Relaxed structures: P63/mmc Mg(0001) on P63/mmc Lu(0001)

16 cells of Mg(0001) on 13 of Lu(0001), with [1-210] along [7-5-20]; the film is strained by +0.4% and +0.4% in the plane and −0.1% along its normal. The learned potential PET-MAD placed the film on the substrate, for up to three pairs of terminations. DFT then relaxed up to 6 Å on each side of the interface, with the rest of the substrate held and the rest of the film rigid, and the same atoms of each slab alone.

The interface (Lu65Mg80), relaxed in r2SCAN+rVV10:
145
Lattice="-3.4998 12.1238 0 -8.7496 -9.0928 0 0 0 38.4" pbc="T T F"
Lu -8.753 -5.062 7.27
Lu -5.253 -5.062 7.27
Lu -10.502 -2.031 7.27
Lu -7.003 -2.031 7.27
Lu -3.503 -2.031 7.27
Lu -8.753 1 7.27
Lu -5.253 1 7.27
Lu -1.753 1 7.27
Lu -10.502 4.031 7.27
Lu -7.003 4.031 7.27
Lu -3.503 4.031 7.27
Lu -5.253 7.061 7.27
Lu -3.503 10.092 7.27
Lu -8.752 -7.072 9.895
Lu -7.002 -4.041 9.895
Lu -8.752 -1.01 9.895
Lu -5.252 -1.01 9.895
Lu -1.752 -1.01 9.895
Lu -10.502 2.021 9.895
Lu -7.002 2.021 9.895
Lu -3.502 2.021 9.895
Lu -8.752 5.052 9.895
Lu -5.252 5.052 9.895
Lu -1.752 5.052 9.895
Lu -7.002 8.083 9.895
Lu -3.502 8.083 9.895
Lu -8.75 -5.052 12.609
Lu -5.25 -5.052 12.609
Lu -10.499 -2.021 12.609
Lu -7 -2.021 12.609
Lu -3.5 -2.021 12.609
Lu -8.75 1.01 12.609
Lu -5.25 1.01 12.609
Lu -1.75 1.01 12.609
Lu -10.499 4.041 12.609
Lu -7 4.041 12.609
Lu -3.5 4.041 12.609
Lu -5.25 7.072 12.609
Lu -3.5 10.103 12.609
Lu -8.748 -7.065 15.264
Lu -6.974 -4.038 15.306
Lu -8.729 -1.04 15.33
Lu -5.231 -0.976 15.339
Lu -1.737 -0.996 15.292
Lu -10.51 2.004 15.302
Lu -7.037 2.025 15.33
Lu -3.515 2.05 15.306
Lu -1.748 5.046 15.29
Lu -8.761 5.064 15.289
Lu -5.272 5.06 15.297
Lu -6.991 8.11 15.299
Lu -3.489 8.072 15.296
Lu -8.709 -5.091 17.962
Lu -5.195 -5.062 18.016
Lu -10.492 -2.117 18.012
Lu -6.877 -2.076 18.048
Lu -3.423 -1.941 18.023
Lu -8.874 0.929 18.037
Lu -1.738 1.071 17.959
Lu -5.281 1.163 18.046
Lu -10.553 4.03 17.956
Lu -7.103 4.084 18.022
Lu -3.517 4.103 18.015
Lu -5.258 7.083 17.978
Lu -3.544 10.072 18.01
Mg -8.738 -7.06 20.679
Mg -6.822 -4.712 20.733
Mg -9.79 -3.966 20.749
Mg -11.167 2.226 20.726
Mg -2.972 2.537 20.737
Mg -9.048 4.447 20.743
Mg -3.869 5.921 20.737
Mg -6.932 6.486 20.738
Mg -4.905 8.846 20.737
Mg -4.58 -2.783 20.803
Mg -10.598 -0.68 20.794
Mg -2.121 -0.423 20.75
Mg -5.768 3.508 20.799
Mg -7.744 -1.599 20.948
Mg -5.179 0.166 20.94
Mg -7.996 1.507 20.92
Mg -2.694 4.493 23.34
Mg -8.763 6.188 23.338
Mg -4.251 10.59 23.344
Mg -8.383 -5.276 23.355
Mg -6.198 -2.977 23.402
Mg -9.285 -2.267 23.428
Mg -3.852 -0.837 23.429
Mg -9.962 0.829 23.393
Mg -1.708 1.458 23.359
Mg -4.786 2.204 23.398
Mg -7.811 3.158 23.418
Mg -10.873 3.869 23.354
Mg -5.668 5.339 23.386
Mg -3.496 7.591 23.386
Mg -6.539 8.339 23.387
Mg -6.977 0.023 23.481
Mg -8.737 -7.059 25.99
Mg -6.549 -4.786 25.99
Mg -9.612 -4.028 25.99
Mg -4.362 -2.513 25.99
Mg -7.424 -1.755 25.99
Mg -10.487 -0.997 25.99
Mg -2.175 -0.24 25.99
Mg -5.237 0.518 25.99
Mg -8.299 1.276 25.99
Mg -11.362 2.034 25.99
Mg -3.05 2.791 25.99
Mg -6.112 3.549 25.99
Mg -9.174 4.307 25.99
Mg -3.924 5.822 25.99
Mg -6.987 6.58 25.99
Mg -4.799 8.853 25.99
Mg -8.298 -5.29 28.582
Mg -6.11 -3.017 28.582
Mg -9.173 -2.259 28.582
Mg -3.923 -0.743 28.582
Mg -6.985 0.014 28.582
Mg -10.048 0.772 28.582
Mg -1.736 1.53 28.582
Mg -4.798 2.288 28.582
Mg -7.86 3.045 28.582
Mg -10.923 3.803 28.582
Mg -2.611 4.561 28.582
Mg -5.673 5.319 28.582
Mg -8.735 6.076 28.582
Mg -3.486 7.592 28.582
Mg -6.548 8.349 28.582
Mg -4.361 10.623 28.582
Mg -8.736 -7.058 31.195
Mg -6.549 -4.784 31.195
Mg -9.611 -4.027 31.195
Mg -4.361 -2.511 31.195
Mg -7.424 -1.753 31.195
Mg -10.486 -0.996 31.195
Mg -2.174 -0.238 31.195
Mg -5.236 0.52 31.195
Mg -8.299 1.278 31.195
Mg -11.361 2.035 31.195
Mg -3.049 2.793 31.195
Mg -6.111 3.551 31.195
Mg -9.174 4.309 31.195
Mg -3.924 5.824 31.195
Mg -6.986 6.582 31.195
Mg -4.799 8.855 31.195

The strained slab of P63/mmc Mg(0001) alone (Mg80), relaxed in r2SCAN+rVV10:
80
Lattice="-3.4998 12.1238 0 -8.7496 -9.0928 0 0 0 24" pbc="T T F"
Mg -8.735 -7.056 6.803
Mg -6.55 -4.783 6.799
Mg -9.612 -4.025 6.801
Mg -4.362 -2.509 6.799
Mg -7.425 -1.752 6.801
Mg -10.488 -0.995 6.801
Mg -2.175 -0.236 6.799
Mg -5.237 0.522 6.802
Mg -8.3 1.278 6.801
Mg -11.361 2.038 6.802
Mg -3.051 2.794 6.799
Mg -6.112 3.55 6.799
Mg -9.176 4.308 6.803
Mg -3.926 5.825 6.801
Mg -6.99 6.582 6.8
Mg -4.801 8.856 6.802
Mg -8.298 -5.286 9.412
Mg -6.11 -3.014 9.41
Mg -9.176 -2.257 9.412
Mg -3.925 -0.744 9.411
Mg -6.987 0.015 9.412
Mg -10.048 0.775 9.41
Mg -1.735 1.531 9.408
Mg -4.798 2.288 9.412
Mg -7.862 3.046 9.41
Mg -10.925 3.804 9.411
Mg -2.613 4.561 9.411
Mg -5.675 5.318 9.411
Mg -8.737 6.078 9.412
Mg -3.487 7.591 9.411
Mg -6.549 8.35 9.41
Mg -4.361 10.622 9.411
Mg -8.737 -7.057 11.997
Mg -6.549 -4.784 11.997
Mg -9.612 -4.026 11.997
Mg -4.362 -2.511 11.997
Mg -7.424 -1.753 11.997
Mg -10.487 -0.995 11.997
Mg -2.175 -0.237 11.997
Mg -5.237 0.52 11.997
Mg -8.299 1.278 11.997
Mg -11.362 2.036 11.997
Mg -3.049 2.794 11.997
Mg -6.112 3.551 11.997
Mg -9.174 4.309 11.997
Mg -3.925 5.825 11.997
Mg -6.987 6.582 11.997
Mg -4.799 8.855 11.997
Mg -8.298 -5.288 14.589
Mg -6.11 -3.014 14.589
Mg -9.173 -2.257 14.589
Mg -3.923 -0.741 14.589
Mg -6.985 0.017 14.589
Mg -10.048 0.774 14.589
Mg -1.736 1.532 14.589
Mg -4.798 2.29 14.589
Mg -7.86 3.047 14.589
Mg -10.923 3.805 14.589
Mg -2.611 4.563 14.589
Mg -5.673 5.321 14.589
Mg -8.735 6.078 14.589
Mg -3.486 7.594 14.589
Mg -6.548 8.352 14.589
Mg -4.361 10.625 14.589
Mg -8.736 -7.055 17.201
Mg -6.549 -4.782 17.201
Mg -9.611 -4.024 17.201
Mg -4.361 -2.509 17.201
Mg -7.424 -1.751 17.201
Mg -10.486 -0.993 17.201
Mg -2.174 -0.236 17.201
Mg -5.236 0.522 17.201
Mg -8.299 1.28 17.201
Mg -11.361 2.038 17.201
Mg -3.049 2.795 17.201
Mg -6.111 3.553 17.201
Mg -9.174 4.311 17.201
Mg -3.924 5.826 17.201
Mg -6.986 6.584 17.201
Mg -4.799 8.857 17.201
